Relaxed surfaces of Zn3Si2BeO8 (R3)

Miller indices refer to the conventional cell with roughly a = 13.6 Å, c = 9.0 Å. A slab's termination, or an adsorbate's site, needn't be the most stable one. Unless it was free, the lattice is the bulk crystal's, which may come from another functional.

A (11-20) slab (6 Be, 48 O, 12 Si and 18 Zn atoms), relaxed in r2SCAN with the first 38 atoms held:
84
Lattice="8.3628 0 0 3.2355 8.4086 0 0 0 27.5634" pbc="T T F"
O 0.383 0.714 11.182
O 5.681 0.176 11.306
O 3.935 2.172 11.384
O 6.368 7.968 11.367
O 9.474 3.652 11.482
O 5.094 5.521 11.454
O 7.75 5.681 11.724
O 2.608 6.294 11.657
Zn 7.103 1.264 12.043
O 6.88 3.177 11.961
Si 8.129 4.182 12.233
Zn 9.2 6.881 12.198
Zn 1.659 0.13 12.525
Si 3.893 5.812 12.534
Zn 2.587 3.002 12.55
O 3.551 4.458 13.366
O 4.351 6.989 13.561
O 1.881 1.639 13.729
O 8.487 4.215 13.834
O 7.216 0.91 13.974
O 9.397 6.802 14.146
Zn 7.89 2.599 14.818
Be 8.869 5.412 14.901
Si 10.081 8.058 14.942
Be 4.489 7.097 15.196
Si 2.179 1.444 15.332
Zn 3.442 4.31 15.32
O 5.637 8.249 15.567
O 3.482 2.347 15.723
O 6.351 3.381 15.753
O 4.867 5.608 15.792
O 7.536 5.764 15.796
O 3.036 7.579 15.78
O 10.029 4.888 15.933
O 5.739 0.154 16.045
O 0.857 1.981 16.127
Si 6.254 4.903 16.314
Zn 7.311 7.608 16.357
O 7.422 6.406 7.135
O 4.489 5.157 7.205
O 3.65 2.576 7.454
Zn 5.581 6.531 7.804
Si 4.291 3.884 8.111
Be 3.216 1.539 8.42
Si 7.971 5.818 8.513
O 8.247 4.147 8.663
Be 7.15 3.022 8.766
Zn 6.086 0.07 8.876
O 3.97 7.633 8.922
O 7.51 1.438 8.968
O 5.673 3.392 8.956
O 9.386 6.566 8.99
O 1.797 1.644 9.091
O 4.262 0.673 9.206
O 3.296 4.319 9.408
Si 0.556 0.703 9.547
O 6.697 6.142 9.489
Zn 1.53 3.569 9.564
Zn 2.903 6.198 9.672
Si 4.184 0.665 10.849
Zn 5.215 3.65 10.883
Be 6.446 6.328 11.002
Zn 5.306 1.955 16.527
Si 9.908 4.942 17.559
Be 8.908 2.141 17.72
Zn 10.707 7.883 17.798
O 6.129 4.97 17.941
O 7.515 1.439 18.113
O 8.885 3.771 18.057
O 3.038 4.42 18.099
O 9.564 6.378 18.141
O 6.751 7.918 18.168
Zn 4.408 5.691 18.298
O 5.069 2.111 18.47
O 1.774 1.5 18.596
Zn 3.279 2.594 18.559
O 4.098 7.458 18.683
Si 5.416 8.358 19.014
Zn 7.392 4.202 19.138
Si 6.431 1.688 19.354
Zn 7.752 8.104 20.011
O 6.223 0.263 20.06
O 6.843 2.91 20.304
O 5.974 8.235 20.523

A (01-12) slab (9 Be, 72 O, 18 Si and 27 Zn atoms), relaxed in r2SCAN with the first 47 atoms held:
126
Lattice="8.3628 0 0 0 13.5186 0 0 0 26.8478" pbc="T T F"
O 6.161 6.307 11.174
Zn 2.091 12.394 11.175
Zn 5.965 8.254 11.253
O 1.116 6.892 11.361
Be 1.254 5.257 11.469
Zn 5.151 1.143 11.578
O 1.081 1.732 11.753
Zn 4.075 4.096 11.98
O 8.163 4.673 11.951
O 0.552 11.459 11.957
O 3.675 2.211 12.228
Zn 7.824 2.751 12.187
O 3.133 9.085 12.34
Si 6.845 5.511 12.429
O 2.401 4.886 12.621
Si 2.33 1.461 12.758
O 2.688 13.378 12.791
O 5.739 4.408 12.934
Zn 1.659 7.928 12.91
Zn 6.006 11.892 12.887
O 6.115 0.327 13.034
O 5.681 9.146 12.957
Si 4.197 9.646 13.448
O 0.383 9.271 13.495
Si 0.455 10.898 13.48
O 4.23 11.279 13.464
O 7.216 6.479 13.691
Zn 7.103 8.41 14.044
Be 3.07 12.311 13.988
O 7.658 2.239 14.097
Si 2.179 5.121 14.225
O 7.431 11.42 14.184
O 1.951 1.97 14.257
O 1.737 11.416 14.34
Si 6.457 1.16 14.388
O 1.881 6.723 14.419
Zn 5.255 3.965 14.755
O 0.857 4.326 14.762
O 5.171 2.036 14.87
Be 0.642 2.709 14.923
O 3.935 9.069 14.953
O 3.482 4.73 15.127
Zn 7.89 5.635 15.38
O 3.598 13.066 15.379
Zn 3.401 1.495 15.458
O 6.915 0.133 15.565
Be 7.053 12.016 15.673
O 8.255 13.188 7.268
O 2.113 11.606 7.524
O 5.933 8.907 7.631
O 3.337 8.359 7.692
O 2.631 4.87 7.783
Zn 6.633 0.139 7.928
Zn 2.509 6.69 7.916
Zn 6.62 10.517 8.005
Zn 2.384 9.938 8.211
Si 0.847 12.307 8.219
O 5.809 1.827 8.306
Si 4.804 8.163 8.48
O 5.466 12.059 8.463
O 4.997 6.599 8.687
O 8.265 2.624 8.792
O 0.658 6.958 8.774
O 8.264 11.047 8.772
Zn 4.095 1.336 8.936
O 2.726 2.512 9.037
Zn 0.02 5.095 9
O 6.569 4.464 9.114
Si 2.825 4.142 9.195
Si 6.758 2.833 9.253
O 1.315 13.184 9.55
Be 5.43 5.508 9.686
Zn 1.125 1.591 9.77
O 4.595 8.839 9.994
O 1.891 9.038 9.956
Si 4.833 11.966 9.986
O 4.168 4.515 10.072
O 1.541 4.562 10.109
Si 0.722 7.896 10.12
O 3.474 11.109 10.346
O 4.344 13.512 10.264
O 7.72 8.717 10.491
Zn 7.831 10.656 10.606
Be 3.274 9.472 10.712
O 6.481 2.338 10.795
O 6.061 11.529 10.971
Zn 2.666 7.85 15.85
O 6.981 8.439 15.962
O 6.521 4.451 16.13
Zn 1.483 10.821 16.163
O 5.581 11.495 16.218
Zn 5.324 9.545 16.303
O 1.201 8.924 16.533
O 0.639 2.304 16.557
Si 4.195 12.249 16.689
O 8.165 11.59 16.797
O 0.221 6.539 16.98
Si 8.204 8.166 17.037
Zn 7.571 1.086 17.146
O 3.244 2.608 17.064
Zn 3.341 5.137 17.139
O 3.151 11.058 17.114
O 3.62 7.068 17.345
Si 1.728 2.785 17.696
Si 6.274 4.013 17.66
O 6.3 2.422 17.907
O 1.541 4.42 17.92
O 4.279 13.281 17.929
Zn 4.621 1.551 17.977
Be 0.291 5.376 18.01
O 5.202 9.094 18.174
O 4.887 4.623 18.262
Si 7.996 11.841 18.428
O 7.78 8.565 18.507
O 7.235 4.972 18.628
O 7.826 13.457 18.627
Si 4.176 7.908 18.689
Be 6.609 9.503 18.772
Zn 2.432 10.27 18.814
O 1.703 1.898 19.034
Zn 1.422 0.102 19.105
Be 5.732 5.705 19.066
O 6.896 10.949 19.117
O 1.194 11.718 19.087
O 2.955 8.643 19.428
O 5.087 6.911 19.576

A (21-31) slab (9 Be, 72 O, 18 Si and 27 Zn atoms), relaxed in r2SCAN with the first 45 atoms held:
126
Lattice="8.3628 0 0 -0.6718 14.3099 0 0 0 25.6874" pbc="T T F"
Zn 6.639 3.153 10.774
Be 2.534 14.215 10.942
Be -0.165 5.777 11.02
O 2.364 3.452 11.269
O 7.815 7.335 11.395
O 2.461 12.604 11.37
O -0.06 2.46 11.5
Be 3.818 4.152 11.556
Zn 6.432 10.783 11.58
O 5.01 12.089 11.715
O 4.965 2.961 11.773
O 2.88 7.342 11.922
Zn 7.819 0.645 11.97
Zn 1.915 9.012 11.953
O -0.289 11.674 12.079
Si 1.046 3.425 12.234
O 3.421 0.81 12.291
O 0.362 4.908 12.342
Si 3.525 11.892 12.387
O 6.209 9.135 12.555
O 3.264 10.293 12.59
Si 4.743 1.659 12.738
O 6.046 0.679 12.819
Si 7.457 8.121 12.791
O 3.679 5.02 12.946
O 0.439 8.943 13.202
Si 3.222 6.542 13.295
O -0.12 14.063 13.281
Si -0.217 12.456 13.506
Zn 2.091 0.884 13.736
O 1.417 2.771 13.682
Zn 4.589 9.234 13.658
O 3.558 12.649 13.834
O 7.079 7.04 13.948
Zn 0.166 5.758 14.096
O 4.423 7.309 14.109
Zn 5.334 13.448 14.102
O 4.444 2.245 14.242
O 1.936 6.531 14.295
O 6.759 12.081 14.299
O 1.065 11.942 14.369
Zn 4.222 4.143 14.591
Zn 0.84 10.051 14.746
Be 5.769 6.803 14.914
Be 2.398 12.675 14.992
O 7.599 10.984 7.237
O -0.046 5.575 7.388
O 5.621 0.434 7.489
O 5.194 9.87 7.482
Be -0.138 6.975 7.648
Be 6.087 13.759 7.712
O 2.5 5.063 7.843
O 1.743 10.328 7.85
Be 0.567 11.308 7.827
Zn 3.98 3.977 7.9
O 8.231 0.149 7.968
O 5.613 4.797 8.096
Si 6.286 10.836 8.135
Zn 7.719 2.025 8.17
Zn 4.501 8.446 8.342
O 3.66 2.151 8.43
Si 1.015 4.857 8.383
O 0.157 8.213 8.357
O 5.738 12.393 8.366
O 0.716 3.243 8.574
Si 4.932 1.184 8.74
Si 1.521 9.077 8.786
O 2.758 8.02 8.91
O 0.564 12.42 8.983
O 5.711 7.196 9.246
O 6.191 2.102 9.265
Si -0.071 13.865 9.34
Si 5.613 5.568 9.498
Zn 2.125 2.325 9.665
O 6.604 10.243 9.685
O 0.951 5.652 9.842
O 4.497 0.139 9.936
Zn 7.156 8.392 9.876
O 1.811 0.419 10.044
Zn 2.722 6.437 10.124
Zn 5.233 13.111 10.116
O 4.22 5.185 10.331
O 1.162 9.618 10.3
O 7.064 13.836 10.413
O 6.843 5.067 10.451
Zn 1.005 11.518 10.649
O 5.704 5.168 15.301
O 4.95 10.391 15.263
O 2.524 9.35 15.418
O 2.047 14.281 15.376
O -0.173 4.485 15.546
Be 6.467 11.087 15.549
Zn 1.435 3.431 15.593
Zn 5.129 1.39 15.79
O 7.545 9.866 15.761
Zn 2.032 7.553 15.983
O 5.219 13.993 15.993
O 3.056 4.291 16.182
O 6.042 7.677 16.188
Si 3.577 10.357 16.159
O 2.878 11.82 16.272
Si 6.755 4.481 16.35
O 1.195 1.769 16.628
O 6.328 2.866 16.687
Si 2.407 0.673 16.847
Si 7.253 8.614 16.767
O 0.276 7.755 16.931
O 6.55 11.943 16.924
O 3.807 1.474 17.226
Zn 7.806 1.635 17.304
O 3.282 6.785 17.258
Si 5.795 13.313 17.398
Si 3.007 5.196 17.613
Zn 4.736 7.969 17.595
O 3.934 9.795 17.647
O 6.836 5.219 17.752
Zn 4.547 3.017 17.945
Zn 0.103 6.077 17.893
Zn 2.91 12.79 17.998
O 1.451 13.894 17.976
O 7.215 0.162 18.196
O 1.541 5.013 18.215
O 6.557 9.064 18.191
Zn 5.608 10.744 18.208
O 4.705 12.594 18.443
O 4.151 4.636 18.598

A (10-11) slab (6 Be, 48 O, 12 Si and 18 Zn atoms), relaxed in r2SCAN with the first 41 atoms held:
84
Lattice="8.3628 0 0 -2.5637 7.9602 0 0 0 28.7383" pbc="T T F"
Zn 5.965 6.202 11.169
Be 5.634 3.132 11.349
O 6.794 1.978 11.449
Si 3.019 1.663 11.663
O 3.133 7.482 11.653
O 1.632 2.478 11.986
O 1.116 5.103 11.98
O 4.3 2.557 12.121
O 6.161 4.507 12.131
O 5.681 7.86 12.145
Si 6.761 0.583 12.298
O 2.947 0.29 12.535
Zn 1.659 6.801 12.749
Be 1.254 3.771 12.936
Zn -1.26 7.809 13.457
Si 6.845 4.494 13.617
O -0.2 3.53 13.653
O 6.499 0.888 13.88
Zn 4.075 3.055 13.983
O 2.401 4.064 14.11
O -1.147 5.982 14.177
O 5.739 3.824 14.628
O 1.881 6.575 14.666
Zn -0.539 2.023 14.869
O 1.081 0.928 15.039
Zn 5.151 0.336 15.201
O 3.675 1.586 15.189
Si 2.179 5.111 15.347
Si 2.33 1.229 16.036
Zn -0.473 6.157 16.057
O 0.857 4.72 16.223
O 3.482 5.256 16.32
Zn 5.255 4.41 16.408
O -0.705 2.597 16.761
O 6.115 0.412 16.868
O 0.124 7.847 16.909
O 1.951 2.453 17.039
Be 0.642 3.432 17.214
O 6.351 5.776 17.214
O 5.171 2.833 17.525
Si 6.457 1.834 17.578
O 5.145 7.777 6.811
Zn 4.638 6.063 6.929
O 6.858 2.198 7.678
O 3.794 4.607 7.721
Si 7.396 0.74 8.089
O 6.207 5.257 8.186
Zn -0.935 3.837 8.298
Si 4.845 4.707 8.945
O 6.136 0.12 8.998
O 0.336 0.911 9.114
Zn 4.955 1.548 9.249
Zn -0.629 7.927 9.462
O 0.349 3.965 9.697
O 1.794 6.288 9.677
O 5.238 3.359 9.794
O 3.177 1.319 10.059
O 4.43 5.816 10.065
Be 3.194 6.854 10.058
Si 0.711 5.393 10.413
O -0.654 6.321 10.391
Zn 0.209 2.247 10.612
Zn 3.329 6.605 17.756
Zn 3.372 2.623 18.36
Be 0.496 7.62 18.516
O 1.602 6.375 18.639
O 0.487 3.896 18.699
Si 6.26 6.213 18.804
O 4.827 6.974 19.026
O 6.985 1.635 19.124
O 3.702 0.964 19.264
O -0.833 7.07 19.305
O 2.967 4.293 19.387
Si 1.468 4.958 19.459
Be 6.762 0.22 19.81
Zn -1.021 3.434 19.802
O 6.129 4.901 19.814
Zn 4.488 4.163 20.478
O 5.673 0.024 20.786
Si 4.388 1.021 20.824
O 0.763 5.078 20.904
O 4.911 2.522 21.142
Zn 0.183 6.815 21.164
O 3.233 0.468 21.81
